Relaxed structures from a DFT study of these cases:
- an In dangling bond (backed by two As and one O) with added H near the interface of HfO2 on In-terminated InAs(001)
- an In dangling bond (backed by two As and one O) near the interface of HfO2 on In-terminated InAs(001)

They can include metastable forms and reference structures, such as a clean host or a free molecule. Learned potentials proposed many of the starting structures, and made any amorphous part.

A periodic cell (As40H3Hf42In48O95, net moment 1 μB), relaxed in r2SCAN:
228
Lattice="12.2171 0 0 0 12.2171 0 -0.5656 0.4822 28.2393" pbc="T T T"
O 0.859 0.744 0.035
In 12.027 2.763 0.233
In 5.887 3.263 0.187
In 8.619 6.898 0.397
In 9.288 11.91 0.434
In 2.858 0.125 0.703
In 2.759 6.519 0.749
As 10.667 7.969 1.601
As 1.2 4.634 1.701
As 7.356 4.921 1.666
As 10.359 1.625 1.835
As 4.526 8.035 1.85
As 7.355 10.789 1.77
As 4.559 1.683 1.909
As 1.295 10.698 1.989
In 2.889 3.247 3.233
In 8.848 3.337 3.21
In 11.904 6.231 3.199
In 9.024 9.297 3.23
In 12.002 0.137 3.334
In 5.893 6.338 3.342
In 5.968 0.11 3.409
In 2.867 9.278 3.466
As 1.349 1.709 4.783
As 7.432 1.782 4.816
As 10.437 4.731 4.803
As 4.338 4.796 4.823
As 1.265 7.685 4.826
As 7.501 7.81 4.832
As 10.45 10.846 4.853
As 4.388 10.855 4.923
In 9.008 0.288 6.291
In 12.035 3.223 6.312
In 5.861 3.257 6.347
In 5.888 9.247 6.344
In 12.024 9.306 6.333
In 2.828 0.193 6.367
In 2.801 6.247 6.404
In 8.942 6.241 6.374
As 7.216 11.116 7.683
As 10.546 1.689 7.886
As 4.294 1.775 7.886
As 1.272 4.746 7.933
As 7.397 4.752 7.899
As 10.525 7.742 7.877
As 4.374 7.765 7.91
As 1.367 10.794 7.867
H 8.165 10.359 8.647
In 5.762 0.264 9.436
In 9.001 3.248 9.354
In -0.176 12.294 9.374
In 2.799 3.26 9.47
In -0.183 6.293 9.505
In 5.876 6.253 9.46
In 2.873 9.288 9.464
In 9.251 8.978 9.777
As 7.459 1.712 10.813
As 1.271 1.653 10.911
As 4.301 4.814 11.015
As 10.416 4.797 10.974
As 10.704 10.722 11.048
As 4.424 10.802 10.972
As 7.38 7.713 11.1
As 1.331 7.833 11.067
In 8.921 12.239 12.205
In 6.001 3.31 12.334
In 11.923 3.179 12.395
In 2.825 12.345 12.394
In 5.959 9.361 12.644
In 8.915 6.217 12.673
In 2.795 6.323 12.661
In 0.032 9.363 12.845
As 4.508 1.665 13.671
As 10.212 1.677 13.733
As 1.244 4.574 14.026
As 7.75 10.77 13.972
As 7.328 4.664 14.183
As 10.589 7.64 14.184
As 4.281 7.962 14.191
As 1.54 11.086 14.298
In 6.022 12.348 15.119
In 3.101 3.158 15.24
In 11.811 0.437 15.323
In 8.52 2.693 15.516
In 11.523 5.521 15.523
In 5.588 6.11 15.502
In 9.452 9.369 15.799
In 3.247 9.743 15.965
O 11.073 10.794 16.049
O 10.065 4.124 16.14
O 3.906 4.913 16.07
O 5.189 10.807 16.234
O 6.685 1.679 16.46
O 2.742 1.71 16.625
O -0.138 2.016 16.787
H 8.165 9.338 16.947
O 9.438 1.676 17.197
O 1.563 9.251 17.325
O 10.87 8.368 17.565
O 11.784 5.371 17.698
O 5.609 6.346 17.661
O 8.428 6.547 17.657
Hf -0.253 10.131 17.745
Hf 10.705 3.221 17.836
O 4.13 9.064 17.825
Hf 1.457 1.703 18.027
Hf 3.863 5.297 18.076
Hf 5.689 10.37 18.186
Hf 5.834 1.82 18.283
O 4.693 3.368 18.304
O 0.785 11.948 18.285
Hf 10.234 6.72 18.503
O 7.531 11.402 18.546
O 4.901 12.29 18.498
O 2.272 3.92 18.555
O 10.118 10.898 18.626
O 2.29 6.544 18.704
Hf 9.08 0.497 18.816
Hf 7.072 6.81 19.003
O 6.905 8.886 19.022
Hf 2.574 8.68 19.089
O 0.105 3.091 19.21
O 9.743 4.601 19.157
O 7.552 2.037 19.273
Hf 0.76 5.166 19.445
O 2.588 1.29 19.686
O 10.024 2.131 19.655
O 0.455 9.625 19.684
Hf 8.639 9.962 19.731
O 2.892 10.597 19.76
O 9.026 7.782 19.866
O 11.755 6.876 19.971
O 4.355 5.118 20.056
O 7.225 5.078 20.079
Hf 3.462 3.228 20.239
O 4.337 7.913 20.184
O 5.33 10.463 20.25
Hf 8.463 3.51 20.328
O 5.039 1.906 20.426
Hf 1.219 11.513 20.407
Hf 4.231 12.132 20.462
O 11.72 12.531 20.57
O 8.989 11.854 20.763
O 2.133 4.92 20.994
Hf 11.535 2.383 21.108
O 1.837 7.868 21.118
O 10.221 9.542 21.244
Hf -0.061 8.424 21.274
O -0.297 4.548 21.387
Hf 3.458 6.517 21.416
O 6.877 7.308 21.471
Hf 5.612 8.909 21.493
O 7.671 9.769 21.697
O 1.232 2.533 21.819
O 2.644 12.176 21.834
O 5.805 12.36 21.893
O 9.72 3.241 21.996
O 6.969 3.296 22.031
O 8.875 5.856 22.04
Hf 8.873 7.96 22.013
Hf 10.57 11.519 22.088
O 0.4 10.466 22.17
O 3.727 2.936 22.281
Hf 6.897 5.314 22.332
O 4.994 5.623 22.516
Hf 5.504 1.976 22.59
O 10.852 7.448 22.648
O 11.192 1.173 22.713
Hf 10.56 5.108 22.807
O 4.222 8.072 22.773
Hf 1.413 4.478 22.887
Hf 7.157 11.419 23.137
Hf 2.317 1.466 23.22
O 5.586 10.12 23.225
O 2.728 5.891 23.322
O 9.036 12.271 23.422
O 0.084 5.655 23.83
Hf 9.834 1.963 23.974
O 8.602 8.068 23.973
O 10.839 10.631 24.042
O 4.083 1.068 24.09
O 6.696 1.074 24.075
O 11.105 3.524 24.122
O 1.019 0.436 24.35
O 1.883 3.171 24.32
O 6.853 5.363 24.346
Hf 4.528 6.154 24.432
Hf 0.726 10.602 24.367
Hf 4.265 9.27 24.547
O 9.828 5.748 24.675
O 0.384 8.595 24.685
O 2.744 10.592 24.71
Hf 10.591 7.84 24.803
O 8.385 3.046 24.874
O 7.756 10.546 24.945
O 5.76 7.829 25.059
O 3.194 7.665 25.254
O 4.138 4.547 25.426
O 10.631 0.968 25.525
Hf 9.605 11.221 25.643
Hf 11.585 4.824 25.711
Hf 7.474 8.602 25.711
Hf 6.999 1.841 25.93
Hf 8.255 4.89 25.879
O 9.711 9.15 26.038
O 5.056 10.454 26.039
Hf 3.917 12.263 25.987
Hf 1.353 7.383 26.09
O 1.374 5.352 26.175
O 11.528 6.834 26.249
Hf 0.332 1.012 26.288
Hf 2.532 3.678 26.29
O 0.214 11.118 26.313
O 2.424 1.448 26.507
O 8.21 0.505 26.629
O 0.269 3.137 26.561
O 8.104 6.778 26.599
O 5.275 1.284 26.683
O 6.907 3.657 26.954
O 10.03 4.35 26.959
H 2.901 6.725 27.398
O 1.018 8.46 27.732
O 6.93 8.923 27.651
O 10.074 11.193 27.658
O 3.505 11.493 27.843
O 3.358 4.084 27.991
In -0.42 10.014 28.149
In 5.172 10.109 28.201

A periodic cell (As40H3Hf42In48O95, charge +1), relaxed in r2SCAN:
228
Lattice="12.2171 0 0 0 12.2171 0 -0.5656 0.4822 28.2393" pbc="T T T"
O 0.846 0.746 0.037
In 12.014 2.766 0.228
In 5.891 3.263 0.19
In 8.621 6.897 0.405
In 9.286 11.908 0.443
In 2.861 0.141 0.684
In 2.753 6.525 0.756
As 10.657 7.982 1.621
As 1.196 4.634 1.704
As 7.368 4.905 1.686
As 10.359 1.626 1.847
As 7.351 10.787 1.778
As 4.561 1.686 1.917
As 4.524 8.034 1.862
As 1.317 10.709 1.995
In 2.888 3.249 3.231
In 8.855 3.323 3.244
In 11.899 6.233 3.195
In 12.009 0.136 3.329
In 5.899 6.334 3.343
In 9.008 9.302 3.256
In 5.968 0.109 3.411
In 2.873 9.278 3.482
As 1.342 1.723 4.792
As 4.33 4.799 4.829
As 10.429 4.752 4.823
As 1.249 7.694 4.833
As 7.426 1.76 4.858
As 7.458 7.829 4.855
As 4.391 10.868 4.948
As 10.444 10.877 4.859
In 12.029 3.24 6.313
In 5.88 3.289 6.346
In 11.98 9.294 6.336
In 2.791 0.175 6.363
In 9.008 0.295 6.354
In 2.786 6.25 6.396
In 8.945 6.288 6.382
In 5.854 9.276 6.404
H 8.501 9.871 6.958
As 10.558 1.715 7.91
As 4.298 1.766 7.86
As 1.269 4.752 7.946
As 7.389 4.791 7.906
As 4.346 7.755 7.925
As 10.509 7.758 7.933
As 7.627 10.711 7.871
As 1.326 10.799 7.871
In 8.999 3.285 9.332
In 2.831 9.284 9.438
In 12.024 12.301 9.398
In 2.795 3.264 9.477
In 5.869 6.279 9.483
In 12.016 6.3 9.519
In 5.593 0.42 9.649
In 9.066 9.181 9.615
As 7.5 1.716 10.825
As 1.273 1.655 10.919
As 4.299 4.816 11.021
As 10.411 4.793 10.985
As 10.674 10.706 11.024
As 4.406 10.752 10.984
As 7.394 7.747 11.08
As 1.33 7.829 11.077
In 8.935 12.214 12.233
In 5.99 3.311 12.346
In 11.923 3.182 12.403
In 2.814 12.344 12.406
In 8.92 6.254 12.644
In 2.791 6.321 12.671
In 5.989 9.342 12.667
In -0.01 9.346 12.818
As 4.503 1.66 13.678
As 10.207 1.683 13.735
As 1.244 4.573 14.032
As 7.75 10.769 14.003
As 7.341 4.682 14.158
As 10.578 7.64 14.191
As 4.285 7.957 14.189
As 1.508 11.064 14.27
In 6.015 12.348 15.13
In 11.792 0.435 15.334
In 3.101 3.16 15.252
In 8.523 2.71 15.52
In 11.528 5.527 15.528
In 5.596 6.106 15.504
In 9.471 9.337 15.854
In 3.234 9.731 15.966
O 11.082 10.786 16.047
O 10.069 4.13 16.135
O 3.914 4.917 16.06
O 5.148 10.813 16.227
O 6.692 1.702 16.442
O 2.737 1.7 16.617
O -0.136 2.012 16.781
H 8.13 9.337 16.936
O 9.439 1.684 17.188
O 1.568 9.256 17.316
O 5.616 6.347 17.649
O 10.864 8.368 17.553
O 11.786 5.373 17.691
O 8.428 6.552 17.653
Hf 10.71 3.225 17.837
O 4.132 9.056 17.819
Hf -0.246 10.139 17.753
Hf 1.459 1.7 18.029
Hf 3.863 5.304 18.074
Hf 5.683 10.372 18.186
Hf 5.839 1.828 18.279
O 4.695 3.373 18.293
O 0.784 11.947 18.281
O 2.276 3.926 18.547
Hf 10.231 6.717 18.508
O 7.53 11.404 18.531
O 4.907 12.297 18.491
O 10.115 10.893 18.613
O 2.289 6.549 18.698
Hf 9.081 0.497 18.809
Hf 7.073 6.814 19.003
O 6.902 8.89 19.019
Hf 2.58 8.681 19.094
O 0.111 3.091 19.204
O 9.748 4.606 19.151
O 7.558 2.04 19.264
Hf 0.765 5.167 19.445
O 10.028 2.133 19.646
O 2.597 1.3 19.682
O 0.461 9.62 19.682
Hf 8.636 9.965 19.733
O 2.893 10.606 19.748
O 9.023 7.783 19.863
O 4.36 5.127 20.047
O 11.756 6.878 19.968
O 7.231 5.08 20.076
Hf 3.469 3.232 20.233
O 4.335 7.92 20.183
O 5.329 10.468 20.243
Hf 8.465 3.511 20.326
O 5.05 1.912 20.416
Hf 1.22 11.505 20.42
Hf 4.234 12.141 20.457
O 11.726 12.53 20.566
O 8.996 11.857 20.747
O 2.139 4.918 20.99
Hf 11.537 2.382 21.107
O 1.838 7.867 21.117
O 10.221 9.542 21.24
Hf -0.061 8.421 21.277
O -0.294 4.55 21.383
Hf 3.462 6.518 21.418
O 6.876 7.31 21.471
Hf 5.613 8.915 21.494
O 7.671 9.775 21.697
O 1.23 2.533 21.822
O 2.646 12.175 21.831
O 5.801 12.363 21.895
O 9.724 3.241 21.991
O 6.975 3.297 22.028
O 8.877 5.859 22.039
Hf 8.873 7.963 22.016
Hf 10.566 11.52 22.088
O 0.4 10.463 22.17
O 3.729 2.929 22.273
Hf 6.901 5.315 22.333
O 4.995 5.617 22.515
Hf 5.508 1.978 22.592
O 10.853 7.451 22.649
O 11.191 1.172 22.711
Hf 10.562 5.108 22.806
O 4.226 8.068 22.774
Hf 1.416 4.477 22.885
Hf 2.318 1.466 23.221
O 5.582 10.12 23.225
Hf 7.15 11.422 23.151
O 2.731 5.889 23.32
O 9.031 12.273 23.409
O 0.087 5.652 23.828
Hf 9.831 1.962 23.971
O 8.6 8.07 23.976
O 10.836 10.633 24.043
O 4.081 1.069 24.095
O 6.694 1.075 24.081
O 11.103 3.523 24.121
O 1.887 3.17 24.321
O 6.856 5.364 24.346
O 1.021 0.437 24.355
Hf 4.53 6.154 24.432
Hf 0.723 10.603 24.374
Hf 4.263 9.268 24.55
O 9.829 5.749 24.676
O 0.382 8.597 24.69
O 2.742 10.591 24.713
Hf 10.59 7.841 24.807
O 8.384 3.044 24.878
O 7.756 10.549 24.954
O 5.76 7.829 25.062
O 3.193 7.662 25.256
O 4.141 4.549 25.429
O 10.627 0.967 25.523
Hf 11.589 4.824 25.709
Hf 7.473 8.601 25.717
Hf 9.607 11.22 25.652
Hf 7.001 1.841 25.938
Hf 8.256 4.891 25.879
O 9.71 9.149 26.044
O 5.056 10.454 26.041
Hf 3.919 12.263 25.988
Hf 1.353 7.385 26.094
O 1.377 5.355 26.177
Hf 0.326 1.017 26.288
Hf 2.534 3.681 26.292
O 11.529 6.833 26.251
O 0.208 11.121 26.318
O 2.422 1.444 26.524
O 8.21 0.504 26.639
O 0.271 3.139 26.563
O 8.103 6.777 26.608
O 5.274 1.286 26.688
O 6.909 3.659 26.96
O 10.034 4.348 26.962
H 2.9 6.729 27.407
O 1.012 8.462 27.74
O 6.923 8.918 27.66
O 10.074 11.191 27.669
O 3.509 11.491 27.847
O 3.363 4.081 27.995
In -0.416 10.021 28.159
In 5.169 10.11 28.203

A periodic cell (As40H3Hf42In48O95, charge -1), relaxed in r2SCAN:
228
Lattice="12.2171 0 0 0 12.2171 0 -0.5656 0.4822 28.2393" pbc="T T T"
O 0.876 0.749 0.046
In 12.037 2.772 0.248
In 5.893 3.233 0.208
In 8.623 6.883 0.409
In 9.288 11.913 0.453
In 2.877 0.13 0.721
In 2.751 6.539 0.764
As 10.67 7.963 1.606
As 1.213 4.636 1.716
As 7.381 4.873 1.674
As 10.367 1.631 1.844
As 7.362 10.787 1.79
As 4.528 8.039 1.862
As 4.571 1.677 1.951
As 1.341 10.688 1.999
In 11.912 6.233 3.216
In 12.045 0.145 3.311
In 2.893 3.25 3.272
In 8.851 3.303 3.282
In 5.897 6.3 3.317
In 9.035 9.287 3.264
In 5.986 0.1 3.457
In 2.906 9.29 3.523
As 1.345 1.717 4.803
As 10.442 4.743 4.828
As 4.344 4.804 4.84
As 1.272 7.692 4.84
As 7.471 7.772 4.794
As 10.507 10.874 4.809
As 7.426 1.756 4.906
As 4.405 10.88 5
In 9.049 0.248 6.339
In 12.032 3.231 6.343
In 12.012 9.312 6.348
In 2.84 0.254 6.433
In 5.817 3.253 6.41
In 2.799 6.251 6.428
In 8.942 6.277 6.39
In 5.9 9.231 6.382
H 8.9 9.472 6.699
As 7.952 10.386 7.572
As 10.536 1.715 7.921
As 7.397 4.77 7.912
As 10.543 7.741 7.907
As 4.349 7.784 7.939
As 1.366 10.805 7.883
As 4.352 1.735 7.982
As 1.286 4.737 7.962
In 6.048 12.147 9.083
In 8.955 3.24 9.411
In -0.185 12.303 9.388
In 2.827 3.245 9.479
In -0.188 6.288 9.5
In 5.876 6.279 9.472
In 2.884 9.333 9.523
In 9.109 9.147 9.621
As 7.355 1.66 10.737
As 1.262 1.67 10.928
As 4.462 10.877 10.943
As 4.296 4.832 11.031
As 10.407 4.81 10.982
As 10.657 10.735 11.036
As 1.316 7.835 11.069
As 7.385 7.761 11.084
In 8.899 12.312 12.152
In 6.016 3.298 12.294
In 11.904 3.193 12.4
In 2.828 12.336 12.367
In 8.906 6.259 12.647
In 5.894 9.37 12.594
In 2.784 6.339 12.661
In -0.009 9.364 12.806
As 4.486 1.688 13.658
As 10.195 1.688 13.743
As 7.697 10.822 13.91
As 1.225 4.594 14.035
As 7.31 4.69 14.157
As 10.554 7.677 14.194
As 4.277 7.964 14.202
As 1.512 11.088 14.27
In 5.982 12.372 15.111
In 3.089 3.172 15.235
In 11.8 0.434 15.315
In 8.509 2.734 15.503
In 11.506 5.558 15.524
In 5.594 6.123 15.511
In 9.347 9.494 15.667
In 3.221 9.741 15.949
O 11.033 10.803 16.049
O 10.063 4.147 16.144
O 3.909 4.918 16.078
O 5.156 10.824 16.232
O 6.672 1.701 16.455
O 2.726 1.72 16.623
O -0.157 2.013 16.794
H 8.214 9.329 16.96
O 9.409 1.705 17.199
O 1.555 9.26 17.32
O 10.902 8.353 17.607
O 11.777 5.377 17.704
O 5.6 6.352 17.678
O 8.418 6.542 17.673
Hf -0.288 10.111 17.73
Hf 10.698 3.231 17.832
O 4.119 9.07 17.82
Hf 1.444 1.7 18.025
Hf 3.857 5.301 18.078
Hf 5.673 10.376 18.178
Hf 5.828 1.825 18.278
O 4.686 3.372 18.313
O 0.779 11.951 18.289
Hf 10.227 6.726 18.512
O 7.522 11.408 18.535
O 4.893 12.297 18.499
O 2.265 3.927 18.56
O 10.112 10.908 18.629
O 2.283 6.55 18.706
Hf 9.071 0.505 18.808
Hf 7.064 6.816 19.013
O 6.898 8.894 19.012
Hf 2.563 8.687 19.082
O 0.097 3.095 19.212
O 9.737 4.598 19.167
O 7.54 2.037 19.28
Hf 0.752 5.168 19.445
O 2.581 1.292 19.684
O 10.017 2.129 19.658
O 0.449 9.629 19.68
Hf 8.631 9.969 19.726
O 2.889 10.598 19.762
O 9.016 7.792 19.873
O 11.747 6.87 19.99
O 4.347 5.121 20.062
O 7.22 5.079 20.089
Hf 3.452 3.232 20.241
O 4.332 7.919 20.186
O 5.326 10.468 20.247
Hf 8.456 3.509 20.331
O 5.028 1.908 20.433
Hf 1.21 11.516 20.391
Hf 4.224 12.136 20.463
O 11.713 12.534 20.575
O 8.98 11.859 20.759
O 2.124 4.928 20.997
Hf 11.527 2.388 21.108
O 1.831 7.876 21.119
O 10.213 9.55 21.246
Hf -0.066 8.431 21.272
O -0.302 4.546 21.394
Hf 3.45 6.524 21.415
O 6.87 7.315 21.473
Hf 5.604 8.917 21.495
O 7.664 9.775 21.699
O 1.229 2.536 21.817
O 2.634 12.18 21.831
O 5.799 12.362 21.897
O 9.714 3.245 21.999
O 6.961 3.299 22.038
O 8.869 5.866 22.047
Hf 8.867 7.97 22.017
Hf 10.563 11.524 22.087
O 0.392 10.469 22.172
O 3.719 2.943 22.285
Hf 6.893 5.317 22.333
O 4.99 5.633 22.516
Hf 5.494 1.978 22.593
O 11.19 1.179 22.716
O 10.847 7.459 22.654
Hf 10.554 5.113 22.809
O 4.214 8.079 22.776
Hf 1.408 4.481 22.888
Hf 7.152 11.423 23.143
Hf 2.308 1.466 23.22
O 5.581 10.124 23.23
O 2.723 5.895 23.322
O 9.031 12.279 23.418
O 0.08 5.658 23.832
Hf 9.836 1.962 23.982
O 8.596 8.073 23.979
O 10.833 10.637 24.047
O 4.075 1.069 24.087
O 6.688 1.074 24.079
O 11.1 3.529 24.124
O 1.874 3.171 24.32
O 6.848 5.364 24.347
O 1.013 0.436 24.355
Hf 4.524 6.158 24.432
Hf 0.718 10.604 24.37
Hf 4.262 9.272 24.554
O 9.824 5.752 24.677
O 0.38 8.597 24.692
O 2.74 10.594 24.716
Hf 10.586 7.842 24.808
O 8.382 3.044 24.873
O 7.756 10.551 24.952
O 5.757 7.831 25.062
O 3.191 7.666 25.259
O 4.13 4.548 25.417
O 10.632 0.969 25.532
Hf 11.581 4.824 25.715
Hf 7.47 8.605 25.722
Hf 9.606 11.222 25.658
Hf 7.002 1.839 25.934
Hf 8.249 4.889 25.883
O 9.706 9.151 26.045
O 5.057 10.453 26.045
Hf 3.917 12.264 25.99
Hf 1.35 7.382 26.096
O 1.371 5.351 26.18
Hf 0.334 1.01 26.302
Hf 2.531 3.676 26.29
O 11.524 6.833 26.253
O 0.206 11.118 26.319
O 2.423 1.447 26.5
O 8.211 0.504 26.639
O 0.263 3.136 26.567
O 8.097 6.776 26.603
O 5.274 1.288 26.682
O 6.905 3.653 26.952
O 10.023 4.355 26.958
H 2.889 6.72 27.412
O 1.014 8.463 27.733
O 6.929 8.914 27.663
O 10.077 11.198 27.671
O 3.514 11.503 27.845
O 3.373 4.059 27.985
In -0.418 10.017 28.174
In 5.178 10.114 28.219

A periodic cell (As40H3Hf42In48O95, net moment 1 μB), relaxed in r2SCAN:
228
Lattice="12.2171 0 0 0 12.2171 0 -0.5656 0.4822 28.2393" pbc="T T T"
O 0.874 0.741 0.039
In 12.038 2.758 0.238
In 5.898 3.258 0.194
In 8.62 6.877 0.408
In 9.298 11.9 0.435
In 2.865 0.111 0.72
In 2.771 6.51 0.746
As 10.666 7.976 1.588
As 1.211 4.631 1.698
As 7.367 4.892 1.693
As 10.366 1.616 1.837
As 7.363 10.787 1.769
As 4.571 1.678 1.912
As 4.53 8.025 1.855
As 1.292 10.692 2.003
In 2.9 3.244 3.232
In 11.911 6.246 3.173
In 9.022 9.286 3.236
In 8.846 3.288 3.25
In 5.986 0.112 3.413
In 12.001 0.138 3.352
In 5.898 6.329 3.352
In 2.87 9.268 3.471
As 1.353 1.724 4.786
As 4.341 4.786 4.834
As 10.43 4.762 4.766
As 1.266 7.676 4.828
As 7.479 7.824 4.835
As 7.452 1.722 4.885
As 10.441 10.845 4.856
As 4.39 10.861 4.903
In 12.028 3.279 6.264
In 11.998 9.29 6.32
In 2.852 0.204 6.35
In 8.961 0.159 6.408
In 5.868 3.244 6.355
In 2.803 6.244 6.412
In 8.938 6.252 6.353
In 5.899 9.309 6.362
As 10.555 1.744 7.808
As 1.391 10.783 7.827
As 4.337 1.733 7.906
As 1.262 4.754 7.944
As 7.396 4.762 7.893
As 10.496 7.747 7.872
As 4.375 7.778 7.891
As 7.395 10.816 7.896
In -0.048 0.222 9.243
In 9.002 3.241 9.336
In 5.859 0.161 9.387
In 8.862 9.153 9.366
In 2.828 3.262 9.456
In 5.868 6.271 9.453
In 12.002 6.32 9.509
In 2.874 9.284 9.459
H 9.483 11.867 9.566
As 10.324 11.026 10.544
As 7.407 1.761 10.806
As 1.307 1.68 10.935
As 10.402 4.798 10.963
As 4.256 4.871 11.006
As 4.417 10.809 10.961
As 7.389 7.742 11.053
As 1.265 7.902 11.064
In 5.953 3.359 12.303
In 8.836 12.322 12.262
In 11.92 3.203 12.383
In 2.853 12.35 12.407
In 8.926 6.265 12.638
In 5.951 9.356 12.604
In 2.734 6.379 12.654
In -0.049 9.43 12.88
As 4.534 1.676 13.675
As 10.241 1.682 13.75
As 1.244 4.579 14.027
As 7.755 10.736 13.97
As 7.335 4.678 14.139
As 10.604 7.608 14.203
As 4.284 7.964 14.181
As 1.571 11.099 14.316
In 6.046 12.339 15.111
In 3.106 3.156 15.232
In 11.827 0.422 15.339
In 8.527 2.702 15.515
In 11.506 5.491 15.531
In 5.594 6.103 15.484
In 9.481 9.322 15.826
In 3.268 9.748 15.969
O 3.917 4.91 16.061
O 11.087 10.779 16.053
O 10.043 4.111 16.169
O 5.209 10.808 16.236
O 6.711 1.691 16.445
O 2.751 1.714 16.624
O -0.127 2.013 16.79
H 8.159 9.35 16.935
O 9.452 1.658 17.196
O 1.579 9.246 17.325
O 5.622 6.342 17.646
O 10.877 8.362 17.57
O 11.791 5.35 17.703
O 8.438 6.541 17.659
Hf -0.235 10.127 17.749
O 4.145 9.061 17.824
Hf 10.713 3.204 17.85
Hf 1.471 1.7 18.03
Hf 3.874 5.296 18.067
Hf 5.705 10.366 18.187
Hf 5.851 1.82 18.274
O 4.711 3.369 18.297
O 0.796 11.944 18.288
Hf 10.243 6.706 18.507
O 7.545 11.394 18.547
O 4.92 12.29 18.494
O 2.286 3.917 18.551
O 10.132 10.888 18.629
O 2.301 6.54 18.701
Hf 9.094 0.486 18.816
Hf 7.079 6.802 19.001
O 6.917 8.879 19.026
Hf 2.589 8.676 19.09
O 0.121 3.08 19.217
O 9.755 4.595 19.168
O 7.566 2.033 19.267
Hf 0.774 5.157 19.445
O 2.609 1.294 19.685
O 10.034 2.122 19.657
O 0.47 9.616 19.687
Hf 8.653 9.953 19.736
O 2.903 10.597 19.754
O 9.036 7.772 19.868
O 4.371 5.122 20.046
O 11.769 6.869 19.97
O 7.235 5.071 20.078
Hf 3.485 3.228 20.231
O 4.348 7.911 20.183
O 5.34 10.46 20.248
Hf 8.471 3.504 20.332
O 5.061 1.904 20.419
Hf 1.23 11.502 20.416
Hf 4.244 12.133 20.457
O 11.734 12.524 20.574
O 9.001 11.845 20.766
O 2.15 4.908 20.992
Hf 11.546 2.376 21.114
O 1.849 7.86 21.118
O 10.232 9.533 21.247
Hf -0.05 8.414 21.276
O -0.284 4.544 21.388
Hf 3.47 6.512 21.414
O 6.886 7.301 21.475
Hf 5.624 8.906 21.493
O 7.682 9.762 21.7
O 1.236 2.524 21.83
O 2.656 12.171 21.832
O 5.815 12.356 21.893
O 9.732 3.234 21.998
O 6.982 3.29 22.032
O 8.885 5.848 22.041
Hf 8.883 7.951 22.016
Hf 10.579 11.511 22.093
O 0.411 10.457 22.172
O 3.738 2.923 22.273
Hf 6.908 5.308 22.335
O 5.002 5.609 22.513
Hf 5.516 1.969 22.591
O 10.863 7.44 22.649
O 11.196 1.164 22.715
Hf 10.57 5.1 22.809
O 4.237 8.062 22.773
Hf 1.425 4.471 22.886
Hf 7.165 11.413 23.142
Hf 2.329 1.459 23.223
O 5.592 10.116 23.223
O 2.738 5.886 23.318
O 9.045 12.26 23.429
O 0.095 5.646 23.832
Hf 9.844 1.955 23.981
O 8.61 8.059 23.976
O 10.85 10.621 24.046
O 4.096 1.062 24.092
O 6.707 1.068 24.076
O 11.113 3.516 24.125
O 1.028 0.429 24.349
O 1.898 3.167 24.319
O 6.862 5.358 24.347
Hf 4.538 6.149 24.429
Hf 0.736 10.596 24.372
Hf 4.277 9.264 24.549
O 9.838 5.742 24.676
O 0.393 8.588 24.685
O 2.755 10.587 24.709
Hf 10.6 7.834 24.805
O 8.392 3.039 24.874
O 7.76 10.537 24.949
O 5.77 7.823 25.06
O 3.203 7.659 25.251
O 4.148 4.543 25.423
O 10.643 0.96 25.528
Hf 9.611 11.214 25.642
Hf 11.595 4.818 25.713
Hf 7.483 8.592 25.72
Hf 7.007 1.834 25.933
Hf 8.265 4.881 25.881
O 9.717 9.142 26.04
O 5.062 10.445 26.046
Hf 3.924 12.258 25.992
Hf 1.363 7.377 26.09
O 1.384 5.347 26.177
Hf 0.345 1.007 26.293
Hf 2.543 3.673 26.291
O 11.537 6.828 26.25
O 0.232 11.113 26.318
O 2.434 1.445 26.502
O 8.219 0.499 26.628
O 0.278 3.131 26.564
O 8.109 6.766 26.606
O 5.285 1.274 26.686
O 6.915 3.65 26.956
O 10.038 4.342 26.96
H 2.913 6.722 27.394
O 1.027 8.455 27.732
O 6.93 8.904 27.658
O 10.087 11.191 27.654
O 3.508 11.488 27.847
O 3.372 4.083 27.989
In -0.41 10.01 28.152
In 5.179 10.103 28.208
